Relaxed structures from a DFT study of an O vacancy in amorphous InGaZnO4 (cooled at 270 K/ps)

They can include metastable forms and reference structures, such as a clean host or a free molecule. Learned potentials proposed many of the starting structures, and made any amorphous part.

A periodic cell (Ga24In24O95Zn24), relaxed in r2SCAN:
167
Lattice="13.0541 0 0 0 13.0541 0 0 0 13.0541" pbc="T T T"
O 4.326 11.824 0.248
O 11.182 4.378 0.252
O 9.875 1.976 0.374
In 4.682 6.898 0.449
O 10.057 11.761 0.575
O 7.173 10.297 0.733
O 9.71 8.21 0.8
Zn 3.627 3.493 0.881
Zn 6.546 4.557 0.997
In 2.425 12.519 1.035
O 0.054 2.474 1.098
O 2.18 10.124 1.139
O 4.697 9.195 1.229
O 0.249 12.132 1.207
Ga 11.29 2.817 1.295
In 9.111 10.125 1.411
Zn 9.673 0.335 1.517
O 2.956 1.628 1.466
O 8.743 4.95 1.459
Zn 6.944 1.69 1.621
Zn 12.284 6.931 1.606
Ga 0.392 10.12 1.583
O 6.155 6.253 1.798
O 5.565 3.074 1.918
O 0.394 5.265 1.927
O 3.063 7.066 2.006
In 5.45 11.087 1.975
Zn 9.361 6.745 2.069
Ga 3.125 8.903 2.201
O 6.003 0.115 2.411
O 0.037 8.477 2.359
O 2.869 4.207 2.637
Zn 4.356 1.036 2.674
O 8.452 1.291 2.721
O 11.176 0.494 2.849
In 1.519 2.448 2.787
Ga 1.988 5.83 2.781
O 3.45 12.225 2.838
O 10.956 3.356 3.032
Ga 12.71 12.605 2.96
Zn 9.051 4.168 3.152
O 11.085 6.639 3.187
O 9.981 9.85 3.261
O 0.011 10.829 3.423
Zn 4.593 3.707 3.535
Ga 6.533 6.358 3.574
O 6.684 10.828 3.663
In 12.381 4.818 3.813
O 8.4 6.266 3.783
O 0.878 0.614 3.87
In 11.823 8.866 3.948
O 3.142 9.406 3.914
In 7.007 12.947 4.243
In 9.936 1.514 4.271
O 3.442 2.005 4.271
O 1.011 6.186 4.311
O 5.902 7.925 4.295
O 5.634 5 4.394
Zn 2.86 13.011 4.517
O 0.699 3.275 4.602
Zn 1.6 10.331 4.607
O 8.989 12.539 4.665
Ga 9.448 10.771 4.778
O 9.007 3.385 4.866
Ga 6.546 9.541 4.959
In 9.9 6.4 5.263
In 4.004 7.927 5.294
Zn 13.017 1.622 5.423
O 6.9 1.757 5.505
O 0.481 8.909 5.452
O 5.128 12.702 5.477
O 11.43 5.06 5.639
Ga 1.502 7.311 5.709
O 10.843 8.229 5.717
O 11.046 10.874 5.719
O 8.196 9.78 5.753
O 2.348 11.682 5.826
O 11.21 1.429 5.98
In 2.566 2.976 6.021
O 5.084 9.611 6.131
Ga 7.824 3.219 6.242
O 3.25 4.909 6.229
Zn 5.117 5.088 6.269
Ga 5.523 1.106 6.513
Zn 4.202 11.338 6.586
Zn 12.117 9.561 6.679
Zn 10.753 12.479 6.674
O 1.314 1.357 6.899
O 6.738 4.429 7.023
O 8.878 6.847 6.994
Zn 9.292 8.724 6.987
Zn 1.09 12.433 7.137
O 4.187 2.16 7.177
O 5.295 6.9 7.215
O 9.27 0.414 7.348
In 12.613 4.802 7.257
O 0.911 6.55 7.321
Ga 10.411 1.888 7.769
O 9.001 3.153 7.788
O 1.342 3.818 7.801
O 12.322 12.326 7.807
Zn 2.573 5.447 7.958
In 7.174 6.334 7.958
O 6.189 0.663 8.205
In 5.062 8.786 8.179
O 11.82 3.075 8.327
O 4.74 10.854 8.425
O 12.659 9.255 8.498
Zn 7.961 0.015 8.583
Ga 1.24 2.184 8.646
O 2.018 11.722 8.641
O 9.717 9.728 8.652
O 7.04 8.45 8.834
O 3.142 8.386 8.866
Zn 13.042 7.283 8.955
O 11.944 5.726 9.06
In 4.704 1.717 9.187
In 1.723 9.81 9.343
O 10.601 0.988 9.505
Ga 8.52 3.691 9.487
Ga 12.09 12.958 9.529
Ga 8.108 9.746 9.579
Ga 11.274 9.817 9.625
O 7.445 11.486 9.614
O 7.523 5.207 9.672
O 0.571 0.919 9.841
O 2.764 2.223 9.805
O 3.034 5.536 9.784
Ga 11.67 4.133 9.906
Ga 5.595 11.467 9.88
O 8.078 2.064 10.384
In 2.415 12.711 10.402
Zn 2.882 7.285 10.491
O 0.929 8.09 10.492
O 11.773 11.366 10.482
O 4.629 12.965 10.506
O 5.296 3.038 10.642
O 10.017 3.8 10.698
O 11.172 8.528 10.986
O 12.913 3.611 11.116
In 3.488 4.05 11.087
O 2.264 10.728 11.149
O 5.515 10.164 11.251
In 10.092 1.707 11.375
Zn 7.289 6.076 11.375
O 8.443 9.235 11.359
Ga 6.804 2.663 11.599
O 9.223 6.275 11.826
O 11.906 0.695 11.92
Ga 12.832 8.346 11.903
Ga 9.708 7.993 12.006
In 0.65 1.878 12.083
O 6.343 7.474 12.236
O 3.361 7.859 12.204
O 2.002 0.364 12.263
Ga 6.781 9.259 12.292
Zn 5.221 0.115 12.381
O 7.565 4.172 12.359
In 3.657 9.908 12.411
O 2.047 3.643 12.571
In 11.884 11.799 12.595
O 6.563 1.314 12.792
Ga 9.442 4.692 12.758
O 4.578 4.839 12.828
O 12.697 6.779 12.792
In 0.217 4.755 12.889
O 12.593 9.841 12.974

A periodic cell (Ga24In24O95Zn24), relaxed in HSE06:
167
Lattice="13.0541 0 0 0 13.0541 0 0 0 13.0541" pbc="T T T"
O 11.2 4.466 0.234
O 10.048 1.99 0.295
O 4.334 11.847 0.266
In 4.685 6.91 0.444
O 10.074 11.806 0.592
O 9.714 8.216 0.809
O 7.201 10.291 0.772
Zn 3.607 3.505 0.87
O 0.107 2.453 1.048
Zn 6.514 4.554 1.017
In 2.426 12.539 1.043
O 2.177 10.149 1.139
Ga 11.385 2.906 1.243
O 4.688 9.22 1.229
O 0.243 12.156 1.205
In 9.157 10.141 1.395
Zn 9.782 0.44 1.509
O 2.954 1.635 1.464
O 8.753 4.92 1.53
Zn 12.297 6.919 1.572
Ga 0.389 10.131 1.582
Zn 6.962 1.664 1.66
O 6.128 6.25 1.804
O 5.55 3.044 1.919
O 0.407 5.259 1.882
O 3.05 7.08 1.979
In 5.455 11.099 1.958
Zn 9.341 6.722 2.129
Ga 3.116 8.913 2.19
O 0.008 8.489 2.329
O 6.069 0.124 2.498
O 8.634 1.672 2.599
O 2.869 4.212 2.626
Zn 4.38 1.066 2.664
Ga 1.983 5.831 2.742
In 1.527 2.451 2.783
O 3.481 12.269 2.83
O 11.131 0.401 2.97
O 11.08 3.358 2.986
Zn 9.07 3.695 2.965
Ga 12.707 12.596 2.969
O 11.105 6.656 3.17
O 9.978 9.881 3.26
O 0 10.826 3.406
Zn 4.595 3.727 3.525
Ga 6.529 6.379 3.576
O 6.514 10.788 3.719
O 0.876 0.624 3.848
In 12.376 4.832 3.799
O 8.357 6.53 3.82
In 11.769 8.791 3.9
O 3.083 9.404 3.899
O 3.458 2.009 4.281
O 1.006 6.172 4.271
O 5.797 7.901 4.308
In 9.859 1.352 4.387
O 5.679 4.982 4.382
In 6.806 12.802 4.407
O 8.829 12.506 4.526
Zn 2.831 12.995 4.514
O 0.717 3.279 4.585
Zn 1.538 10.306 4.614
Ga 9.414 10.769 4.779
O 9.047 3.3 4.872
Ga 6.482 9.478 4.983
In 9.851 6.373 5.248
In 3.92 7.954 5.285
Zn 13.018 1.643 5.406
O 0.412 8.867 5.414
O 6.867 1.715 5.517
O 11.438 5.109 5.624
O 5.036 12.708 5.603
Ga 1.453 7.29 5.684
O 10.775 8.229 5.675
O 8.137 9.787 5.74
O 10.96 10.884 5.773
O 2.296 11.663 5.821
O 11.231 1.382 6.006
In 2.572 2.989 6
Ga 7.827 3.191 6.218
O 3.269 4.897 6.231
Zn 5.138 5.117 6.245
O 5.022 9.583 6.159
Ga 5.485 1.153 6.565
Zn 12.055 9.504 6.645
Zn 4.112 11.302 6.661
Zn 10.804 12.439 6.812
O 1.343 1.365 6.881
O 6.758 4.414 6.995
O 8.878 6.823 7.007
Zn 9.236 8.712 6.97
O 4.159 2.19 7.232
Zn 1.099 12.451 7.177
O 9.262 0.389 7.307
In 12.59 4.81 7.252
O 0.898 6.538 7.301
O 5.323 6.872 7.259
Ga 10.407 1.885 7.751
O 8.967 3.105 7.791
O 1.32 3.819 7.78
Zn 2.564 5.437 7.95
O 12.364 12.321 7.903
In 7.187 6.298 7.965
O 6.194 0.708 8.231
In 5.073 8.753 8.183
O 11.773 3.116 8.299
O 12.643 9.257 8.472
O 4.779 10.815 8.452
Zn 7.953 0 8.556
Ga 1.327 2.189 8.624
O 2.094 11.709 8.634
O 9.708 9.709 8.65
O 7.045 8.445 8.845
Zn 13.042 7.301 8.933
O 3.147 8.4 8.859
O 11.966 5.736 9.059
In 4.725 1.738 9.231
In 1.735 9.812 9.334
O 10.611 0.988 9.466
Ga 8.522 3.679 9.484
Ga 8.111 9.737 9.588
Ga 11.271 9.813 9.613
O 7.452 11.48 9.612
Ga 12.122 12.989 9.625
O 7.513 5.185 9.68
O 0.654 0.928 9.811
O 2.805 2.293 9.812
O 3.04 5.548 9.782
Ga 11.672 4.145 9.886
Ga 5.61 11.45 9.899
O 8.104 2.073 10.42
In 2.438 12.681 10.412
Zn 2.882 7.301 10.483
O 0.927 8.124 10.47
O 11.761 11.344 10.492
O 4.635 12.957 10.503
O 5.318 3.021 10.704
O 10.025 3.811 10.66
O 11.168 8.532 10.99
O 12.879 3.595 11.125
In 3.525 4.081 11.078
O 2.286 10.715 11.14
In 10.141 1.743 11.317
O 5.536 10.197 11.306
Zn 7.294 6.075 11.38
O 8.444 9.241 11.372
Ga 6.841 2.653 11.642
O 11.97 0.642 11.767
O 9.212 6.285 11.854
Ga 12.835 8.375 11.886
In 0.694 1.887 12.049
Ga 9.71 8.001 12.019
O 3.392 7.879 12.189
O 2.026 0.364 12.254
O 6.353 7.484 12.251
Ga 6.796 9.264 12.324
Zn 5.235 0.119 12.367
O 7.579 4.17 12.403
In 3.665 9.92 12.421
O 2.056 3.672 12.524
In 11.88 11.801 12.589
O 6.593 1.291 12.819
Ga 9.43 4.731 12.821
In 0.25 4.793 12.832
O 4.573 4.857 12.83
O 12.764 6.803 12.763
O 12.605 9.862 12.964

A periodic cell (Ga24In24O95Zn24), relaxed in r2SCAN:
167
Lattice="13.0541 0 0 0 13.0541 0 0 0 13.0541" pbc="T T T"
O 11.206 4.301 0.157
O 4.349 11.839 0.253
O 9.771 2.005 0.433
O 10.059 11.769 0.423
In 4.745 6.93 0.47
O 7.207 10.324 0.621
O 9.653 8.187 0.751
Zn 3.778 3.434 1.008
Zn 6.702 4.604 0.981
In 2.5 12.658 0.971
O 0.296 12.167 1.078
O 0.062 2.414 1.155
Ga 11.284 2.753 1.214
O 4.751 9.235 1.238
O 2.181 10.037 1.156
O 8.762 4.853 1.3
In 9.145 10.14 1.309
Zn 9.547 0.298 1.401
O 3.092 1.607 1.626
Ga 0.409 10.168 1.557
Zn 6.698 1.686 1.703
O 6.321 6.352 1.709
Zn 12.246 6.977 1.766
Zn 9.314 6.661 1.898
In 5.591 11.096 1.905
O 0.399 5.298 1.99
O 3.091 7.067 1.994
O 5.692 3.305 2.054
Ga 3.18 8.904 2.206
O 12.842 8.645 2.42
O 5.784 0.125 2.503
O 2.862 4.268 2.625
O 8.302 1.077 2.728
Ga 12.623 12.721 2.719
O 11.009 0.399 2.765
In 1.588 2.5 2.781
Ga 1.997 5.879 2.807
O 3.259 12.098 2.846
O 11.001 3.24 2.992
Zn 9.237 4.271 3.051
O 10.968 6.251 3.076
O 9.998 10.128 3.168
Zn 4.119 0.751 3.321
O 0.137 11.049 3.38
Ga 6.629 6.431 3.482
Zn 4.582 3.882 3.606
O 6.939 10.942 3.598
O 8.425 6.119 3.696
O 0.767 0.642 3.765
In 12.405 4.747 3.831
O 3.382 9.115 3.957
In 9.91 1.587 4.115
O 6.288 8.094 4.134
In 11.905 9.384 4.106
Zn 1.863 11.977 4.098
In 7.082 13.041 4.205
O 3.619 2.304 4.348
O 5.201 5.597 4.366
O 1.025 6.257 4.362
O 0.728 3.264 4.59
Ga 9.389 10.922 4.698
O 9.061 3.421 4.757
Ga 6.701 9.68 4.94
In 9.993 6.426 5.114
In 4.473 7.646 5.125
O 9.065 12.728 5.054
Zn 13.016 1.619 5.331
O 5.307 12.787 5.435
O 6.983 1.828 5.503
O 10.892 8.229 5.502
Zn 2.326 9.68 5.456
O 0.443 9.057 5.616
O 11.057 10.886 5.575
O 11.45 5.001 5.672
O 8.301 9.915 5.792
O 11.155 1.475 5.915
Ga 1.165 7.302 5.863
O 2.5 11.535 5.858
O 5.219 9.639 6.036
In 2.612 2.919 6.086
Ga 7.879 3.309 6.121
O 3.234 4.886 6.349
O 2.821 7.962 6.317
Zn 5.081 5.015 6.371
Zn 4.453 11.422 6.48
Zn 10.75 12.581 6.462
Ga 5.665 1.137 6.561
O 1.264 1.285 6.794
O 6.852 4.614 6.778
Zn 9.534 8.773 6.831
O 9.001 6.906 6.876
Zn 12.355 10.079 6.872
O 5.367 6.947 7.061
Zn 1.303 12.411 7.101
O 4.338 2.235 7.202
In 12.514 4.77 7.378
O 0.743 6.472 7.46
O 12.431 12.02 7.482
Ga 10.499 2.067 7.595
O 8.954 3.057 7.706
O 1.265 3.709 7.808
In 7.275 6.498 7.824
Zn 2.448 5.402 8.014
In 4.955 8.799 8.061
O 6.285 0.6 8.227
O 10.235 0.37 8.338
O 4.716 10.888 8.342
O 11.76 3.042 8.458
Ga 1.089 2.035 8.573
O 12.65 9.205 8.591
O 9.727 9.679 8.589
O 1.871 11.644 8.715
O 6.967 8.496 8.753
Zn 12.895 7.231 9.102
O 3.242 8.464 9.136
Ga 11.909 12.764 9.117
In 4.718 1.66 9.197
O 11.801 5.66 9.181
Zn 7.981 0.354 9.276
Ga 8.424 3.711 9.417
O 7.53 5.301 9.514
In 1.687 9.759 9.473
Ga 8.096 9.752 9.469
O 0.154 0.872 9.649
O 2.637 1.692 9.559
O 7.464 11.494 9.624
Ga 11.212 9.737 9.651
O 2.92 5.518 9.835
Ga 5.607 11.439 9.808
O 7.521 2.223 10.036
Ga 11.558 4.075 10.079
O 11.618 11.398 10.345
In 2.403 12.736 10.369
O 4.668 12.919 10.491
Zn 2.878 7.26 10.59
O 0.905 8.016 10.573
O 9.862 3.63 10.698
O 4.972 2.959 10.769
O 11.169 8.48 11.014
O 12.982 3.67 11.115
O 5.486 10.17 11.215
O 2.211 10.785 11.238
In 3.434 4.222 11.286
Zn 7.308 6.092 11.276
O 8.444 9.183 11.254
In 9.789 1.15 11.499
Ga 6.615 2.729 11.572
O 9.25 6.197 11.754
O 11.857 0.767 12.031
Ga 9.664 7.927 11.96
Ga 12.813 8.328 11.977
In 0.568 1.911 12.117
O 2.034 0.5 12.212
O 7.483 4.208 12.217
O 6.348 7.476 12.158
Ga 6.787 9.262 12.186
Zn 5.227 0.121 12.34
O 3.368 7.866 12.281
In 3.66 9.927 12.419
In 11.92 11.82 12.462
Ga 9.449 4.524 12.586
O 2.028 3.653 12.689
O 6.492 1.394 12.813
In 0.217 4.802 12.949
O 4.597 4.864 12.926
O 12.675 6.814 12.932
O 12.607 9.888 12.93

A periodic cell (Ga24In24O95Zn24), relaxed in HSE06:
167
Lattice="13.0541 0 0 0 13.0541 0 0 0 13.0541" pbc="T T T"
O 11.18 4.317 0.155
O 4.342 11.854 0.272
O 9.796 1.965 0.423
O 10.069 11.752 0.422
In 4.746 6.931 0.464
O 7.217 10.327 0.636
O 9.642 8.197 0.753
Zn 3.766 3.451 1.008
Zn 6.706 4.615 0.995
In 2.485 12.673 0.962
O 0.038 2.427 1.123
O 0.286 12.154 1.085
Ga 11.264 2.775 1.204
O 4.755 9.255 1.246
O 2.18 10.017 1.167
O 8.757 4.849 1.296
In 9.149 10.141 1.314
Zn 9.575 0.286 1.422
O 3.054 1.623 1.614
Ga 0.413 10.167 1.555
Zn 6.702 1.681 1.705
O 6.299 6.356 1.722
Zn 12.254 6.975 1.767
Zn 9.306 6.659 1.894
In 5.598 11.106 1.905
O 5.688 3.305 2.045
O 0.392 5.29 1.981
O 3.083 7.066 1.982
Ga 3.192 8.896 2.207
O 12.789 8.667 2.407
O 5.782 0.127 2.516
O 2.849 4.261 2.62
O 8.301 1.065 2.733
In 1.549 2.512 2.749
Ga 12.623 12.708 2.728
O 11.01 0.377 2.8
Ga 1.992 5.872 2.789
O 3.231 12.131 2.829
O 10.994 3.233 2.985
Zn 9.253 4.282 3.058
O 10.96 6.231 3.066
O 9.986 10.156 3.168
Zn 4.103 0.785 3.268
O 0.143 11.045 3.386
Ga 6.628 6.441 3.489
Zn 4.577 3.895 3.595
O 6.911 10.949 3.6
O 8.422 6.121 3.698
O 0.761 0.648 3.751
In 12.397 4.747 3.826
O 3.404 9.114 3.951
In 9.902 1.579 4.118
In 11.893 9.402 4.103
Zn 1.865 11.998 4.104
O 6.301 8.097 4.153
In 7.078 13.041 4.212
O 1.022 6.251 4.339
O 3.646 2.31 4.353
O 5.196 5.612 4.368
O 0.71 3.265 4.544
Ga 9.393 10.935 4.707
O 9.057 3.402 4.753
Ga 6.699 9.693 4.941
O 9.058 12.732 5.049
In 9.995 6.439 5.105
In 4.49 7.665 5.133
Zn 13.027 1.634 5.324
Zn 2.312 9.652 5.432
O 7 1.811 5.535
O 10.861 8.249 5.465
O 5.365 12.755 5.486
O 0.431 9.031 5.604
O 11.056 10.888 5.581
O 11.464 5.038 5.666
Ga 1.161 7.279 5.846
O 8.295 9.933 5.786
O 11.16 1.482 5.912
O 2.498 11.505 5.855
O 5.227 9.627 6.049
In 2.67 2.873 6.098
Ga 7.886 3.303 6.126
O 2.817 7.93 6.28
O 3.259 4.823 6.389
Zn 5.097 5.039 6.368
Zn 4.452 11.402 6.483
Zn 10.774 12.588 6.463
Ga 5.713 1.098 6.607
O 1.299 1.279 6.77
O 6.873 4.628 6.758
Zn 9.519 8.782 6.821
O 8.997 6.914 6.858
Zn 12.375 10.078 6.867
O 5.381 6.958 7.064
Zn 1.336 12.404 7.113
O 4.368 2.185 7.224
In 12.5 4.77 7.382
O 0.744 6.452 7.442
O 12.462 12.013 7.469
Ga 10.492 2.061 7.595
O 8.939 3.037 7.715
O 1.24 3.687 7.801
In 7.286 6.5 7.811
Zn 2.428 5.363 8.023
In 4.973 8.797 8.073
O 10.281 0.363 8.326
O 6.297 0.579 8.284
O 11.708 3.085 8.446
O 4.723 10.875 8.356
Ga 1.123 2.013 8.555
O 12.654 9.207 8.591
O 9.728 9.662 8.599
O 6.97 8.492 8.761
O 1.848 11.652 8.754
Zn 12.913 7.239 9.082
O 3.243 8.475 9.112
Ga 11.936 12.755 9.103
In 4.739 1.658 9.22
O 11.821 5.669 9.184
Zn 7.983 0.355 9.36
Ga 8.409 3.72 9.416
O 2.656 1.642 9.534
O 7.528 5.318 9.499
Ga 8.101 9.745 9.477
In 1.707 9.767 9.492
O 0.131 0.912 9.621
Ga 11.218 9.735 9.648
O 7.464 11.476 9.644
O 2.927 5.521 9.841
Ga 5.613 11.432 9.815
O 7.465 2.268 10.031
Ga 11.536 4.087 10.071
O 11.631 11.394 10.332
In 2.441 12.727 10.388
O 4.68 12.911 10.506
Zn 2.891 7.277 10.575
O 0.911 8.032 10.567
O 9.839 3.671 10.694
O 4.931 2.945 10.803
O 11.17 8.494 11.026
O 12.934 3.66 11.132
O 5.492 10.185 11.243
O 2.26 10.783 11.238
In 3.423 4.242 11.297
Zn 7.304 6.11 11.262
O 8.439 9.185 11.261
In 9.782 1.103 11.505
Ga 6.595 2.752 11.582
O 9.237 6.222 11.756
O 11.848 0.726 11.999
Ga 9.664 7.944 11.964
Ga 12.818 8.321 11.972
In 0.528 1.901 12.094
O 1.981 0.486 12.206
O 7.463 4.229 12.219
O 6.353 7.487 12.175
Ga 6.79 9.27 12.201
Zn 5.246 0.113 12.348
O 3.4 7.878 12.268
In 3.674 9.93 12.441
In 11.92 11.799 12.458
Ga 9.432 4.549 12.568
O 2.002 3.665 12.662
O 6.495 1.405 12.812
In 0.196 4.793 12.945
O 4.571 4.882 12.924
O 12.697 6.81 12.929
O 12.641 9.89 12.911
